Relaxed surfaces of In3N2Sc7 (I4/mmm)

Miller indices refer to the conventional cell with roughly a = 4.5 Å, c = 23.1 Å. A slab's termination, or an adsorbate's site, needn't be the most stable one. Unless it was free, the lattice is the bulk crystal's, which may come from another functional.

A (001) slab (In3N2Sc7), relaxed in r2SCAN:
12
Lattice="4.4146 0 0 0 4.4146 0 0 0 24.0984" pbc="T T F"
Sc 0 0 7.575
In 2.207 2.207 7.667
N 0 0 9.807
Sc 2.207 0 9.785
Sc 0 2.207 9.785
Sc 0 0 12.049
In 2.207 2.207 12.049
N 0 0 14.291
Sc 2.207 0 14.313
Sc 0 2.207 14.313
In 2.207 2.207 16.432
Sc 0 0 16.523
